Relaxed structures from a DFT study of the reaction Ru(dmbd)(CO)3 → Ru(dmbd)(CO)2* + CO* (dissociative adsorption; dmbd = 2,3-dimethylbutadiene) on Pt(111), with a quarter layer of O in fcc hollows (2×2)

They can include metastable forms and reference structures, such as a clean host or a free molecule. Learned potentials proposed many of the starting structures, and made any amorphous part.

A slab (C9H10O7Pt64Ru), relaxed in r2SCAN+rVV10 with the first 32 atoms held:
91
Lattice="11.1024 0 0 -5.5512 9.615 0 0 0 27.5" pbc="T T F"
Pt 0 1.603 6
Pt 2.776 1.603 6
Pt 5.551 1.603 6
Pt 8.327 1.603 6
Pt -1.388 4.006 6
Pt 1.388 4.006 6
Pt 4.163 4.006 6
Pt 6.939 4.006 6
Pt -2.776 6.41 6
Pt 0 6.41 6
Pt 2.776 6.41 6
Pt 5.551 6.41 6
Pt -4.163 8.814 6
Pt -1.388 8.814 6
Pt 1.388 8.814 6
Pt 4.163 8.814 6
Pt 1.388 0.801 8.266
Pt 4.163 0.801 8.266
Pt 6.939 0.801 8.266
Pt 9.715 0.801 8.266
Pt 0 3.205 8.266
Pt 2.776 3.205 8.266
Pt 5.551 3.205 8.266
Pt 8.327 3.205 8.266
Pt -1.388 5.609 8.266
Pt 1.388 5.609 8.266
Pt 4.163 5.609 8.266
Pt 6.939 5.609 8.266
Pt -2.776 8.012 8.266
Pt 0 8.012 8.266
Pt 2.776 8.012 8.266
Pt 5.551 8.012 8.266
Pt 2.775 0.006 10.481
Pt 8.324 0.019 10.473
Pt 5.525 0.05 10.489
Pt 9.698 2.407 10.479
Pt 0.025 4.804 10.524
Pt 5.498 4.797 10.54
Pt 8.283 4.812 10.487
Pt 1.391 7.209 10.48
Pt 6.929 7.193 10.493
Pt 5.545 9.604 10.468
Pt 1.375 2.397 10.612
Pt 4.142 2.434 10.55
Pt 6.91 2.428 10.64
Pt 2.771 4.775 10.609
Pt -1.37 7.196 10.63
Pt 4.151 7.192 10.624
Pt -1.467 4.04 12.687
Pt -4.179 8.807 12.721
Pt 1.354 8.902 12.674
Pt 0.001 1.585 12.777
Pt 2.675 1.606 12.829
Pt 8.269 1.651 12.833
Pt -2.703 6.476 12.842
Pt 2.753 6.493 12.845
Pt -1.416 8.769 12.812
Pt 4.151 8.784 12.798
Pt 5.546 1.643 12.933
Pt 6.927 4.028 12.89
Pt 0.003 6.486 12.896
Pt 5.49 6.472 12.855
Pt 1.235 3.964 12.986
Pt 4.06 4.061 13.106
O 4.072 0.74 14.03
O 9.677 0.805 13.999
O 6.964 5.745 14.035
C 5.52 3.293 14.283
O 1.484 6.568 14.387
C 0.587 4.029 14.907
Ru 2.305 4.913 15.334
O 5.726 3.243 15.449
O -0.412 3.679 15.416
H 2.607 8.34 15.457
H 4.345 8.222 15.779
C 2.951 3.232 15.916
H 5.156 6.06 16.059
C 3.354 8.054 16.198
H 0.693 7.791 16.253
O 3.194 2.207 16.355
C 4.251 5.754 16.573
C 3.194 6.642 16.661
C 1.875 6.178 17.088
H -0.234 6.522 17.065
C 0.692 7.096 17.09
H 3.225 8.72 17.058
H 4.34 4.865 17.178
C 1.736 4.832 17.477
H 0.735 4.459 17.664
H 2.524 4.324 18.017
H 0.701 7.679 18.016

A slab (C9H10O7Pt64Ru), relaxed in r2SCAN+rVV10 with the first 32 atoms held:
91
Lattice="11.1024 0 0 -5.5512 9.615 0 0 0 27.5" pbc="T T F"
Pt 0 1.603 6
Pt 2.776 1.603 6
Pt 5.551 1.603 6
Pt 8.327 1.603 6
Pt -1.388 4.006 6
Pt 1.388 4.006 6
Pt 4.163 4.006 6
Pt 6.939 4.006 6
Pt -2.776 6.41 6
Pt 0 6.41 6
Pt 2.776 6.41 6
Pt 5.551 6.41 6
Pt -4.163 8.814 6
Pt -1.388 8.814 6
Pt 1.388 8.814 6
Pt 4.163 8.814 6
Pt 1.388 0.801 8.266
Pt 4.163 0.801 8.266
Pt 6.939 0.801 8.266
Pt 9.715 0.801 8.266
Pt 0 3.205 8.266
Pt 2.776 3.205 8.266
Pt 5.551 3.205 8.266
Pt 8.327 3.205 8.266
Pt -1.388 5.609 8.266
Pt 1.388 5.609 8.266
Pt 4.163 5.609 8.266
Pt 6.939 5.609 8.266
Pt -2.776 8.012 8.266
Pt 0 8.012 8.266
Pt 2.776 8.012 8.266
Pt 5.551 8.012 8.266
Pt 5.538 0.01 10.475
Pt -1.378 2.388 10.481
Pt 4.152 2.395 10.488
Pt -2.785 4.83 10.47
Pt 0.011 4.819 10.483
Pt 2.774 4.809 10.48
Pt 5.546 4.852 10.512
Pt 1.394 7.218 10.488
Pt -2.838 9.597 10.539
Pt 2.823 9.601 10.54
Pt 1.389 2.396 10.598
Pt 6.93 2.404 10.575
Pt -1.394 7.23 10.593
Pt 4.17 7.217 10.648
Pt 6.905 7.232 10.561
Pt 5.533 9.577 10.621
Pt -1.376 4.038 12.693
Pt 4.149 3.994 12.726
Pt 1.336 8.849 12.707
Pt 2.72 1.626 12.847
Pt 0.066 1.667 12.819
Pt 5.598 1.66 12.837
Pt 8.263 1.695 12.806
Pt 1.388 3.959 12.842
Pt 6.94 3.966 12.769
Pt 2.8 6.409 12.788
Pt -2.714 6.454 12.804
Pt -0.063 6.461 12.836
Pt -1.404 8.787 12.822
Pt 5.449 6.397 13.025
Pt -4.222 8.78 13.05
Pt 4.014 8.732 13.199
O 4.18 0.829 13.979
O 9.703 1.017 13.996
O 1.353 5.621 13.983
O 7.014 5.577 13.969
C -3.977 8.612 15.011
C 3.37 8.296 15.096
H 5.125 3.989 15.259
O 2.276 8.456 15.491
H 3.123 4.773 15.66
Ru 5.232 7.817 15.687
O -3.04 8.895 15.66
H 6.801 4.041 15.838
C 5.767 4.237 16.11
H -3.488 6.257 16.424
H 2.169 6.001 16.5
C 5.315 9.516 16.474
C 3.037 5.349 16.582
C 5.575 5.629 16.609
C 6.654 6.527 16.849
H 5.489 3.553 16.92
C 4.275 6.127 16.886
O -0.239 0.892 17.048
H 2.85 4.643 17.399
C 4.237 7.394 17.558
H 3.265 7.857 17.682
H 6.721 7.089 17.773
H 4.928 7.584 18.372

A slab (C9H10O7Pt64Ru), relaxed in r2SCAN+rVV10 with the first 32 atoms held:
91
Lattice="11.1024 0 0 -5.5512 9.615 0 0 0 27.5" pbc="T T F"
Pt 0 1.603 6
Pt 2.776 1.603 6
Pt 5.551 1.603 6
Pt 8.327 1.603 6
Pt -1.388 4.006 6
Pt 1.388 4.006 6
Pt 4.163 4.006 6
Pt 6.939 4.006 6
Pt -2.776 6.41 6
Pt 0 6.41 6
Pt 2.776 6.41 6
Pt 5.551 6.41 6
Pt -4.163 8.814 6
Pt -1.388 8.814 6
Pt 1.388 8.814 6
Pt 4.163 8.814 6
Pt 1.388 0.801 8.266
Pt 4.163 0.801 8.266
Pt 6.939 0.801 8.266
Pt 9.715 0.801 8.266
Pt 0 3.205 8.266
Pt 2.776 3.205 8.266
Pt 5.551 3.205 8.266
Pt 8.327 3.205 8.266
Pt -1.388 5.609 8.266
Pt 1.388 5.609 8.266
Pt 4.163 5.609 8.266
Pt 6.939 5.609 8.266
Pt -2.776 8.012 8.266
Pt 0 8.012 8.266
Pt 2.776 8.012 8.266
Pt 5.551 8.012 8.266
Pt 4.149 2.385 10.47
Pt 9.712 2.388 10.476
Pt -0.009 4.809 10.488
Pt 2.76 4.812 10.483
Pt 5.56 4.824 10.481
Pt -2.787 4.855 10.539
Pt 1.387 7.209 10.48
Pt -5.504 9.57 10.539
Pt -0.036 9.589 10.512
Pt 2.788 9.61 10.488
Pt 1.374 2.389 10.593
Pt 6.943 2.397 10.575
Pt -4.122 7.215 10.621
Pt -1.397 7.214 10.647
Pt 4.17 7.216 10.598
Pt -2.777 9.575 10.56
Pt -1.393 3.944 12.707
Pt 4.13 4.001 12.693
Pt 1.405 8.807 12.726
Pt 0.032 1.602 12.822
Pt 2.706 1.634 12.804
Pt 5.585 1.624 12.769
Pt 8.253 1.615 12.837
Pt 1.375 3.927 12.836
Pt 6.89 3.905 12.806
Pt -0.012 6.431 12.787
Pt 2.816 6.434 12.842
Pt 5.462 6.435 12.82
Pt 4.17 8.754 12.847
Pt -1.327 8.732 13.023
Pt -4.105 8.78 13.05
Pt -2.63 6.322 13.198
O 9.682 0.802 13.979
O 4.154 0.883 13.969
O 6.758 5.491 13.995
O 1.395 5.573 13.984
C -4.083 9.077 15.012
C -1.93 5.982 15.096
H 6.473 0.04 15.256
O -1.522 4.955 15.491
O 0.756 0.132 15.66
H 1.245 7.529 15.661
Ru -2.447 7.835 15.686
H 5.591 1.466 15.837
C 5.938 0.472 16.108
H 3.264 1.062 16.42
H 0.657 6.09 16.502
C -3.96 7.057 16.473
C 0.788 7.167 16.583
C -0.723 9.226 16.608
C 3.511 0.096 16.847
H 6.67 0.572 16.918
C -0.505 7.851 16.887
O 6.285 6.559 17.046
H 1.493 7.359 17.4
C -1.584 7.186 17.557
H -1.5 6.112 17.683
H -2.561 9.49 17.772
H -2.094 7.69 18.371

A slab (C9H10O7Pt64Ru), relaxed in r2SCAN+rVV10 with the first 32 atoms held:
91
Lattice="11.1024 0 0 -5.5512 9.615 0 0 0 27.5" pbc="T T F"
Pt 0 1.602 6
Pt 2.776 1.602 6
Pt 5.551 1.602 6
Pt 8.327 1.602 6
Pt -1.388 4.006 6
Pt 1.388 4.006 6
Pt 4.163 4.006 6
Pt 6.939 4.006 6
Pt -2.776 6.41 6
Pt 0 6.41 6
Pt 2.776 6.41 6
Pt 5.551 6.41 6
Pt -4.163 8.814 6
Pt -1.388 8.814 6
Pt 1.388 8.814 6
Pt 4.163 8.814 6
Pt 1.388 0.801 8.266
Pt 4.163 0.801 8.266
Pt 6.939 0.801 8.266
Pt 9.715 0.801 8.266
Pt 0 3.205 8.266
Pt 2.776 3.205 8.266
Pt 5.551 3.205 8.266
Pt 8.327 3.205 8.266
Pt -1.388 5.609 8.266
Pt 1.388 5.609 8.266
Pt 4.163 5.609 8.266
Pt 6.939 5.609 8.266
Pt -2.776 8.012 8.266
Pt 0 8.012 8.266
Pt 2.776 8.012 8.266
Pt 5.551 8.012 8.266
Pt 2.78 0.004 10.503
Pt 5.546 0.004 10.501
Pt 8.333 0.003 10.499
Pt 11.099 0.004 10.503
Pt 4.163 2.398 10.503
Pt 9.716 2.397 10.5
Pt 0.007 4.809 10.5
Pt 2.771 4.809 10.504
Pt 5.555 4.81 10.494
Pt 8.323 4.81 10.494
Pt 1.391 7.206 10.499
Pt 6.939 7.208 10.495
Pt 1.388 2.404 10.62
Pt 6.939 2.396 10.612
Pt -1.381 7.216 10.611
Pt 4.158 7.215 10.614
Pt -1.388 4.008 12.73
Pt 4.165 4.007 12.734
Pt -4.161 8.813 12.735
Pt 1.389 8.815 12.731
Pt 6.939 3.942 12.839
Pt -2.718 6.443 12.838
Pt 5.497 6.444 12.842
Pt 0.052 1.634 12.868
Pt 2.723 1.634 12.87
Pt 5.604 1.631 12.867
Pt 8.277 1.63 12.861
Pt 1.388 3.946 12.87
Pt -0.044 6.44 12.854
Pt 2.828 6.442 12.867
Pt -1.384 8.756 12.865
Pt 4.162 8.756 12.864
O 4.163 0.801 14.004
O 9.716 0.802 14.004
O 1.391 5.61 14.004
O 6.944 5.608 13.977
H -2.271 4.011 15.303
H -1.544 5.944 15.373
O -4.519 8.517 15.729
O 4.613 4.375 15.759
H 7.753 2.839 16.073
C 8.592 3.516 16.249
H -1.345 7.407 16.343
C 6.57 7.549 16.349
C 5.373 5 16.352
C -1.318 6.317 16.373
H -1.647 2.9 16.523
H -0.291 6.018 16.606
C 8.285 4.479 17.353
C -2.252 5.787 17.418
Ru 6.627 5.967 17.422
H 6.817 3.206 18.273
C 7.36 4.136 18.401
C -2.67 6.61 18.517
H -2.364 7.65 18.484
C 5.425 6.493 18.808
H 7.599 4.368 19.432
H -2.725 6.197 19.517
O 4.751 6.798 19.681

A slab (C9H10O7Pt64Ru), relaxed in r2SCAN+rVV10 with the first 32 atoms held:
91
Lattice="11.1024 0 0 -5.5512 9.615 0 0 0 27.5" pbc="T T F"
Pt 0 1.603 6
Pt 2.776 1.603 6
Pt 5.551 1.603 6
Pt 8.327 1.603 6
Pt -1.388 4.006 6
Pt 1.388 4.006 6
Pt 4.163 4.006 6
Pt 6.939 4.006 6
Pt -2.776 6.41 6
Pt 0 6.41 6
Pt 2.776 6.41 6
Pt 5.551 6.41 6
Pt -4.163 8.814 6
Pt -1.388 8.814 6
Pt 1.388 8.814 6
Pt 4.163 8.814 6
Pt 1.388 0.801 8.266
Pt 4.163 0.801 8.266
Pt 6.939 0.801 8.266
Pt 9.715 0.801 8.266
Pt 0 3.205 8.266
Pt 2.776 3.205 8.266
Pt 5.551 3.205 8.266
Pt 8.327 3.205 8.266
Pt -1.388 5.609 8.266
Pt 1.388 5.609 8.266
Pt 4.163 5.609 8.266
Pt 6.939 5.609 8.266
Pt -2.776 8.012 8.266
Pt 0 8.012 8.266
Pt 2.776 8.012 8.266
Pt 5.551 8.012 8.266
Pt 4.172 2.381 10.481
Pt 9.702 2.395 10.482
Pt -0.003 4.826 10.488
Pt 2.762 4.815 10.48
Pt 5.554 4.82 10.478
Pt 8.317 4.821 10.484
Pt -4.165 7.24 10.535
Pt 1.383 7.249 10.545
Pt -5.537 9.613 10.52
Pt -2.788 9.609 10.522
Pt 0.015 9.609 10.523
Pt 2.759 9.607 10.526
Pt 1.362 2.429 10.607
Pt 6.945 2.408 10.613
Pt -1.387 7.202 10.622
Pt 4.159 7.211 10.619
Pt -1.403 4.018 12.737
Pt 4.154 4.014 12.708
Pt 0.01 1.67 12.833
Pt 2.694 1.687 12.79
Pt 5.594 1.662 12.829
Pt 8.293 1.651 12.839
Pt 1.363 3.973 12.848
Pt 6.939 3.962 12.818
Pt 2.815 6.416 12.825
Pt 5.485 6.409 12.845
Pt -1.383 8.769 12.789
Pt 4.149 8.778 12.815
Pt -2.724 6.406 12.852
Pt -0.045 6.422 12.855
Pt -4.174 8.807 12.894
Pt 1.396 8.821 13.012
O 4.171 0.817 14.028
O 9.712 0.814 14.01
O 1.389 5.602 14.013
O 6.929 5.595 14.01
C -4.151 8.845 14.734
C 1.693 8.594 15.004
H 3.894 3.262 15.315
Ru 5.659 0.162 15.431
H 5.47 4.079 15.457
H 7.495 3.621 15.574
O 2.502 7.951 15.557
H 8.64 2.296 15.847
O -4.126 8.876 15.876
C 4.743 3.461 15.982
C -0.681 8.163 15.961
C 7.79 2.837 16.269
O -1.174 7.238 16.43
C 5.31 2.187 16.505
H 3.388 1.205 16.61
C 6.685 1.897 16.613
H 4.343 4.044 16.819
C 4.43 1.112 16.908
H 7.999 0.245 17.027
C 6.965 0.563 17.096
H 8.14 3.319 17.189
H 4.564 0.642 17.875
H 6.48 0.216 18.004

A slab (C9H10O7Pt64Ru), relaxed in r2SCAN+rVV10 with the first 32 atoms held:
91
Lattice="11.1024 0 0 -5.5512 9.615 0 0 0 27.5" pbc="T T F"
Pt 0 1.603 6
Pt 2.776 1.603 6
Pt 5.551 1.603 6
Pt 8.327 1.603 6
Pt -1.388 4.006 6
Pt 1.388 4.006 6
Pt 4.163 4.006 6
Pt 6.939 4.006 6
Pt -2.776 6.41 6
Pt 0 6.41 6
Pt 2.776 6.41 6
Pt 5.551 6.41 6
Pt -4.163 8.814 6
Pt -1.388 8.814 6
Pt 1.388 8.814 6
Pt 4.163 8.814 6
Pt 1.388 0.801 8.266
Pt 4.163 0.801 8.266
Pt 6.939 0.801 8.266
Pt 9.715 0.801 8.266
Pt 0 3.205 8.266
Pt 2.776 3.205 8.266
Pt 5.551 3.205 8.266
Pt 8.327 3.205 8.266
Pt -1.388 5.609 8.266
Pt 1.388 5.609 8.266
Pt 4.163 5.609 8.266
Pt 6.939 5.609 8.266
Pt -2.776 8.012 8.266
Pt 0 8.012 8.266
Pt 2.776 8.012 8.266
Pt 5.551 8.012 8.266
Pt 0.018 0.004 10.512
Pt 8.35 0.056 10.55
Pt 4.153 2.394 10.471
Pt -2.762 4.793 10.514
Pt 2.751 4.815 10.485
Pt 5.564 4.813 10.453
Pt -4.145 7.234 10.523
Pt 1.39 7.208 10.489
Pt -2.784 9.6 10.527
Pt 0.002 9.6 10.482
Pt 1.389 2.417 10.606
Pt 6.928 2.373 10.588
Pt 9.68 2.409 10.603
Pt -0.043 4.767 10.561
Pt -1.357 7.202 10.624
Pt 4.146 7.214 10.59
Pt 6.861 3.933 12.707
Pt 4.148 4.01 12.718
Pt 1.433 8.801 12.742
Pt 0.079 1.64 12.801
Pt 5.574 1.606 12.776
Pt 2.778 1.653 12.83
Pt -2.671 6.4 12.799
Pt 2.844 6.437 12.847
Pt 5.515 6.39 12.772
Pt 4.196 8.723 12.802
Pt 1.422 3.96 12.86
Pt 0.008 6.431 12.854
Pt -4.103 8.786 12.882
Pt -1.322 8.753 12.852
Pt -1.384 3.978 13.044
Pt 8.184 1.582 13.25
O 9.889 0.7 13.992
O 4.191 0.795 14.01
O 7.072 5.534 14.032
O 1.44 5.614 14.016
C -4.106 8.941 14.715
C -1.265 4.044 15.049
Ru 7.787 3.7 15.179
C 7.83 1.74 15.267
H 4.764 5.665 15.523
H 4.923 3.31 15.604
O -0.367 4.194 15.78
O -4.092 9.057 15.854
O 7.699 0.813 15.971
H 6.057 6.72 16.13
C 5.822 3.342 16.215
C 5.473 5.829 16.338
C 6.3 4.615 16.59
H -2.946 6.731 16.555
H 6.006 2.451 16.8
C 7.647 4.699 17.101
H 4.886 6.017 17.244
C 8.303 3.454 17.292
C -2.777 6.011 17.355
H -1.746 3.473 17.537
H -1.705 5.866 17.47
H 7.765 2.593 17.664
H -3.161 6.452 18.281

A slab (C9H10O7Pt64Ru), relaxed in r2SCAN+rVV10 with the first 32 atoms held:
91
Lattice="11.1024 0 0 -5.5512 9.615 0 0 0 27.5" pbc="T T F"
Pt 0 1.603 6
Pt 2.776 1.603 6
Pt 5.551 1.603 6
Pt 8.327 1.603 6
Pt -1.388 4.006 6
Pt 1.388 4.006 6
Pt 4.163 4.006 6
Pt 6.939 4.006 6
Pt -2.776 6.41 6
Pt 0 6.41 6
Pt 2.776 6.41 6
Pt 5.551 6.41 6
Pt -4.163 8.814 6
Pt -1.388 8.814 6
Pt 1.388 8.814 6
Pt 4.163 8.814 6
Pt 1.388 0.801 8.266
Pt 4.163 0.801 8.266
Pt 6.939 0.801 8.266
Pt 9.715 0.801 8.266
Pt 0 3.205 8.266
Pt 2.776 3.205 8.266
Pt 5.551 3.205 8.266
Pt 8.327 3.205 8.266
Pt -1.388 5.609 8.266
Pt 1.388 5.609 8.266
Pt 4.163 5.609 8.266
Pt 6.939 5.609 8.266
Pt -2.776 8.012 8.266
Pt 0 8.012 8.266
Pt 2.776 8.012 8.266
Pt 5.551 8.012 8.266
Pt 2.758 0.005 10.512
Pt 5.528 0.056 10.55
Pt -1.378 2.395 10.471
Pt 0.024 4.816 10.485
Pt 5.538 4.793 10.514
Pt 8.314 4.813 10.454
Pt 1.386 7.209 10.489
Pt 6.921 7.234 10.522
Pt -5.542 9.601 10.527
Pt 2.774 9.6 10.482
Pt 1.387 2.417 10.606
Pt 4.199 2.409 10.603
Pt 6.951 2.373 10.588
Pt 2.819 4.768 10.56
Pt -1.371 7.215 10.591
Pt 4.133 7.203 10.624
Pt 7.017 3.932 12.708
Pt -1.372 4.011 12.718
Pt 1.343 8.801 12.743
Pt 2.697 1.64 12.801
Pt 8.304 1.606 12.777
Pt -0.003 1.653 12.829
Pt -2.74 6.391 12.773
Pt -0.069 6.438 12.847
Pt 5.448 6.401 12.798
Pt -1.42 8.724 12.803
Pt 1.354 3.961 12.859
Pt 2.769 6.431 12.854
Pt -4.224 8.788 12.882
Pt 4.097 8.754 12.852
Pt 4.161 3.978 13.042
Pt 5.694 1.581 13.251
O 3.988 0.701 13.993
O 9.687 0.796 14.011
O 6.807 5.536 14.031
O 1.336 5.615 14.014
C -4.222 8.942 14.715
C 4.04 4.046 15.047
Ru 6.09 3.699 15.178
C 6.046 1.739 15.268
H -1.988 5.666 15.523
H 8.955 3.31 15.605
O 3.142 4.194 15.778
O -4.237 9.059 15.853
O 6.176 0.812 15.972
H -3.283 6.72 16.128
C 8.056 3.343 16.216
C -2.698 5.829 16.337
H 5.72 6.73 16.549
C 7.578 4.616 16.589
H 7.871 2.452 16.8
C 6.23 4.7 17.099
H -2.112 6.018 17.244
C 5.574 3.455 17.292
C 5.552 6.012 17.351
H 4.52 3.475 17.537
H 4.479 5.867 17.466
H 6.112 2.595 17.664
H 5.936 6.456 18.275

A slab (C9H10O7Pt64Ru), relaxed in r2SCAN+rVV10 with the first 32 atoms held:
91
Lattice="11.1024 0 0 -5.5512 9.615 0 0 0 27.5" pbc="T T F"
Pt 0 1.602 6
Pt 2.776 1.602 6
Pt 5.551 1.602 6
Pt 8.327 1.602 6
Pt -1.388 4.006 6
Pt 1.388 4.006 6
Pt 4.163 4.006 6
Pt 6.939 4.006 6
Pt -2.776 6.41 6
Pt 0 6.41 6
Pt 2.776 6.41 6
Pt 5.551 6.41 6
Pt -4.163 8.814 6
Pt -1.388 8.814 6
Pt 1.388 8.814 6
Pt 4.163 8.814 6
Pt 1.388 0.801 8.266
Pt 4.163 0.801 8.266
Pt 6.939 0.801 8.266
Pt 9.715 0.801 8.266
Pt 0 3.205 8.266
Pt 2.776 3.205 8.266
Pt 5.551 3.205 8.266
Pt 8.327 3.205 8.266
Pt -1.388 5.609 8.266
Pt 1.388 5.609 8.266
Pt 4.163 5.609 8.266
Pt 6.939 5.609 8.266
Pt -2.776 8.012 8.266
Pt 0 8.012 8.266
Pt 2.776 8.012 8.266
Pt 5.551 8.012 8.266
Pt 5.526 0.013 10.462
Pt 8.339 0.017 10.471
Pt 4.154 2.43 10.52
Pt 9.712 2.402 10.477
Pt 0.037 4.795 10.54
Pt 5.52 4.798 10.517
Pt 8.317 4.812 10.477
Pt -4.158 7.217 10.533
Pt 1.394 7.2 10.486
Pt -5.522 9.592 10.507
Pt -2.786 9.594 10.514
Pt 1.387 2.4 10.624
Pt 6.935 2.415 10.609
Pt 2.769 4.795 10.58
Pt -1.37 7.179 10.637
Pt 4.162 7.203 10.63
Pt -1.392 4.012 12.727
Pt 1.375 8.9 12.67
Pt -0.004 1.612 12.769
Pt 2.75 1.598 12.793
Pt 5.595 1.645 12.83
Pt 6.934 3.967 12.834
Pt -2.698 6.391 12.846
Pt 5.507 6.412 12.82
Pt 2.769 6.534 12.845
Pt -1.361 8.749 12.822
Pt 4.149 8.803 12.811
Pt 8.264 1.67 12.859
Pt -0.01 6.434 12.896
Pt -4.161 8.793 12.902
Pt 1.346 3.936 13.014
Pt 4.143 4.008 12.973
O 4.188 0.784 13.992
O 9.678 0.822 14.01
O 6.944 5.605 14.013
O 1.39 6.593 14.34
C -4.143 8.828 14.742
C 1.116 3.713 14.996
C 4.191 3.852 14.994
Ru 2.605 5.092 15.158
O 4.98 3.274 15.642
O 0.408 3.057 15.657
H 4.655 7.09 15.685
H 2.88 8.619 15.773
O -4.137 8.845 15.885
H 1.25 8.119 16.249
C 4.116 6.347 16.263
C 2.302 8.078 16.523
C 2.818 6.688 16.695
H 4.736 5.623 16.773
H 0.028 6.468 16.829
C 2.613 4.33 17.196
C 1.982 5.608 17.165
H 1.985 3.471 17.397
H 3.639 4.22 17.521
C 0.546 5.816 17.532
H 2.427 8.602 17.477
H 0.022 4.863 17.576
H 0.487 6.28 18.522
